Relaxed structures: Pm-3m NbO(100) on P63/mmc Ru(10-10)

5 cells of NbO(100) on 8 of Ru(10-10), with [010] along [0001]; the film is strained by +2.6% and +1.4% in the plane and −0.7% along its normal. The learned potential PET-MAD placed the film on the substrate, for up to three pairs of terminations. DFT then relaxed up to 6 Å on each side of the interface, with the rest of the substrate held and the rest of the film rigid, and the same atoms of each slab alone.

The interface (45 Nb, 45 O and 80 Ru atoms), relaxed in r2SCAN+rVV10:
170
Lattice="0 4.2669 0 -21.5933 0 0 0 0 35.84" pbc="T T F"
Ru -18.893 3.196 6.661
Ru -16.194 3.196 6.661
Ru -13.495 3.196 6.661
Ru -10.796 3.196 6.661
Ru -8.097 3.196 6.661
Ru -5.397 3.196 6.661
Ru -2.698 3.196 6.661
Ru 0.001 3.196 6.661
Ru -20.242 1.063 7.322
Ru -17.543 1.063 7.322
Ru -14.843 1.063 7.322
Ru -12.144 1.063 7.322
Ru -9.445 1.063 7.322
Ru -6.746 1.063 7.322
Ru -4.047 1.063 7.322
Ru -1.348 1.063 7.322
Ru -20.244 3.199 8.846
Ru -17.545 3.199 8.846
Ru -14.846 3.199 8.846
Ru -12.147 3.199 8.846
Ru -9.448 3.199 8.846
Ru -6.749 3.199 8.846
Ru -4.05 3.199 8.846
Ru -1.35 3.199 8.846
Ru -18.894 1.065 9.616
Ru -16.195 1.065 9.616
Ru -13.496 1.065 9.616
Ru -10.797 1.065 9.616
Ru -8.098 1.065 9.616
Ru -5.399 1.065 9.616
Ru -2.699 1.065 9.616
Ru 0 1.065 9.616
Ru -18.895 3.2 11.2
Ru -16.196 3.2 11.2
Ru -13.497 3.2 11.2
Ru -10.797 3.2 11.2
Ru -8.098 3.2 11.2
Ru -5.399 3.2 11.2
Ru -2.7 3.2 11.2
Ru -0.001 3.2 11.2
Ru -20.254 1.066 11.961
Ru -17.546 1.067 11.968
Ru -14.846 1.067 11.969
Ru -12.138 1.066 11.961
Ru -9.447 1.066 11.982
Ru -6.757 1.066 11.97
Ru -4.041 1.066 11.97
Ru -1.351 1.066 11.982
Ru -20.259 3.2 13.509
Ru -17.526 3.201 13.532
Ru -14.865 3.201 13.533
Ru -12.134 3.2 13.508
Ru -6.777 3.2 13.52
Ru -4.023 3.2 13.52
Ru -9.445 3.2 13.589
Ru -1.353 3.2 13.59
Ru -18.888 1.067 14.224
Ru -13.504 1.067 14.225
Ru -5.4 1.067 14.214
Ru -16.196 1.067 14.308
Ru -10.795 1.067 14.296
Ru -8.117 1.067 14.326
Ru -2.682 1.067 14.325
Ru -0.004 1.067 14.297
Ru -18.882 3.2 15.796
Ru -16.196 3.201 15.844
Ru -13.51 3.2 15.797
Ru -10.791 3.201 15.848
Ru -5.4 3.2 15.787
Ru -0.009 3.201 15.849
Ru -8.133 3.201 15.865
Ru -2.666 3.201 15.864
Ru -20.163 1.067 16.541
Ru -12.227 1.067 16.54
Ru -17.574 1.068 16.604
Ru -14.818 1.068 16.607
Ru -6.685 1.068 16.567
Ru -4.115 1.068 16.566
Ru -9.486 1.068 16.776
Ru -1.314 1.068 16.777
Nb -18.422 3.214 18.435
Nb -13.986 3.214 18.438
Nb -5.405 3.211 18.394
Nb -9.69 3.208 18.53
Nb -1.125 3.208 18.531
Nb -16.203 1.083 18.717
Nb -20.618 1.076 18.802
Nb -11.792 1.076 18.803
Nb -7.606 1.078 18.766
Nb -3.208 1.078 18.767
O -16.204 3.211 18.924
O -20.573 3.207 18.996
O -11.835 3.207 18.997
O -7.548 3.209 18.986
O -3.265 3.209 18.988
Nb -18.36 1.076 20.811
Nb -14.046 1.076 20.811
O -18.384 3.209 20.784
O -14.023 3.209 20.784
O -9.719 3.209 20.813
O -5.407 3.209 20.806
O -1.097 3.209 20.814
O -20.536 1.073 20.906
O -16.203 1.073 20.851
O -11.87 1.073 20.907
Nb -9.705 1.076 20.865
O -7.557 1.073 20.886
Nb -5.406 1.076 20.851
O -3.255 1.073 20.887
Nb -1.107 1.076 20.867
Nb -20.517 1.077 22.922
Nb -16.206 1.076 22.901
Nb -11.894 1.078 22.922
Nb -7.565 1.077 22.921
Nb -3.255 1.077 22.921
O -20.521 3.209 22.906
Nb -18.364 3.206 22.868
O -16.204 3.209 22.887
Nb -14.042 3.205 22.868
O -11.886 3.209 22.905
Nb -9.726 3.204 22.893
O -7.566 3.209 22.91
Nb -5.406 3.205 22.873
O -3.249 3.209 22.91
Nb -1.087 3.204 22.893
Nb -18.358 1.081 24.92
Nb -14.04 1.081 24.92
Nb -9.721 1.081 24.92
Nb -5.402 1.081 24.92
Nb -1.084 1.081 24.92
O -20.521 1.066 24.989
O -16.202 1.066 24.989
O -11.884 1.066 24.989
O -7.565 1.066 24.989
O -3.246 1.066 24.989
O -18.371 3.215 24.99
O -14.053 3.215 24.99
O -9.734 3.215 24.99
O -5.415 3.215 24.99
O -1.097 3.215 24.99
O -20.523 3.208 27.018
O -16.204 3.208 27.018
O -11.886 3.208 27.018
O -7.567 3.208 27.018
O -3.248 3.208 27.018
Nb -20.532 1.076 27.169
Nb -16.213 1.076 27.169
Nb -11.894 1.076 27.169
Nb -7.575 1.076 27.169
Nb -3.257 1.076 27.169
Nb -18.36 3.181 27.163
Nb -14.041 3.181 27.163
Nb -9.722 3.181 27.163
Nb -5.404 3.181 27.163
Nb -1.085 3.181 27.163
Nb -18.356 1.084 29.046
Nb -14.037 1.084 29.046
Nb -9.719 1.084 29.046
Nb -5.4 1.084 29.046
Nb -1.081 1.084 29.046
O -20.529 1.07 29.17
O -16.211 1.07 29.17
O -11.892 1.07 29.17
O -7.574 1.07 29.17
O -3.255 1.07 29.17
O -18.37 3.204 29.177
O -14.051 3.204 29.177
O -9.733 3.204 29.177
O -5.414 3.204 29.177
O -1.095 3.204 29.177

The strained slab of Pm-3m NbO(100) alone (45 Nb and 45 O atoms), relaxed in r2SCAN+rVV10:
90
Lattice="0 4.2669 0 -21.5933 0 0 0 0 24" pbc="T T F"
O -20.519 3.211 6.713
O -16.202 3.211 6.714
O -11.882 3.214 6.713
O -7.564 3.209 6.714
O -3.246 3.212 6.713
Nb -18.363 3.214 7.032
Nb -14.044 3.218 7.029
Nb -9.726 3.215 7.03
Nb -5.407 3.214 7.031
Nb -1.089 3.219 7.029
Nb -20.527 1.078 7.058
Nb -16.202 1.079 7.058
Nb -11.889 1.081 7.058
Nb -7.569 1.077 7.057
Nb -3.247 1.079 7.058
Nb -18.361 1.079 8.975
Nb -14.042 1.086 8.971
Nb -9.723 1.083 8.973
Nb -5.405 1.08 8.974
Nb -1.086 1.086 8.971
O -20.519 1.078 9.067
O -16.202 1.078 9.067
O -11.882 1.079 9.067
O -7.564 1.078 9.066
O -3.246 1.078 9.067
O -18.365 3.213 9.055
O -14.046 3.218 9.055
O -9.729 3.216 9.055
O -5.409 3.214 9.055
O -1.091 3.217 9.055
O -20.521 3.216 11.104
O -16.203 3.216 11.105
O -11.883 3.216 11.103
O -7.565 3.216 11.105
O -3.247 3.216 11.104
Nb -20.524 1.083 11.194
Nb -16.209 1.083 11.194
Nb -11.888 1.083 11.195
Nb -7.57 1.082 11.194
Nb -3.252 1.083 11.195
Nb -18.361 3.211 11.168
Nb -14.043 3.208 11.168
Nb -9.723 3.209 11.168
Nb -5.405 3.21 11.168
Nb -1.086 3.208 11.168
O -20.521 1.072 13.246
Nb -18.359 1.087 13.177
O -16.203 1.072 13.246
Nb -14.04 1.087 13.177
O -11.884 1.072 13.246
Nb -9.721 1.087 13.177
O -7.565 1.072 13.246
Nb -5.403 1.087 13.177
O -3.247 1.072 13.246
Nb -1.084 1.087 13.177
O -18.371 3.221 13.247
O -14.053 3.221 13.247
O -9.734 3.221 13.247
O -5.415 3.221 13.247
O -1.097 3.221 13.247
O -20.523 3.213 15.275
O -16.204 3.213 15.275
O -11.886 3.213 15.275
O -7.567 3.213 15.275
O -3.248 3.213 15.275
Nb -20.532 1.082 15.427
Nb -16.213 1.082 15.427
Nb -11.894 1.082 15.427
Nb -7.576 1.082 15.427
Nb -3.257 1.082 15.427
Nb -18.36 3.187 15.42
Nb -14.041 3.187 15.42
Nb -9.723 3.187 15.42
Nb -5.404 3.187 15.42
Nb -1.085 3.187 15.42
Nb -18.356 1.09 17.303
Nb -14.038 1.09 17.303
Nb -9.719 1.09 17.303
Nb -5.4 1.09 17.303
Nb -1.082 1.09 17.303
O -20.53 1.075 17.428
O -16.211 1.075 17.428
O -11.892 1.075 17.428
O -7.574 1.075 17.428
O -3.255 1.075 17.428
O -18.37 3.209 17.434
O -14.052 3.209 17.434
O -9.733 3.209 17.434
O -5.414 3.209 17.434
O -1.096 3.209 17.434
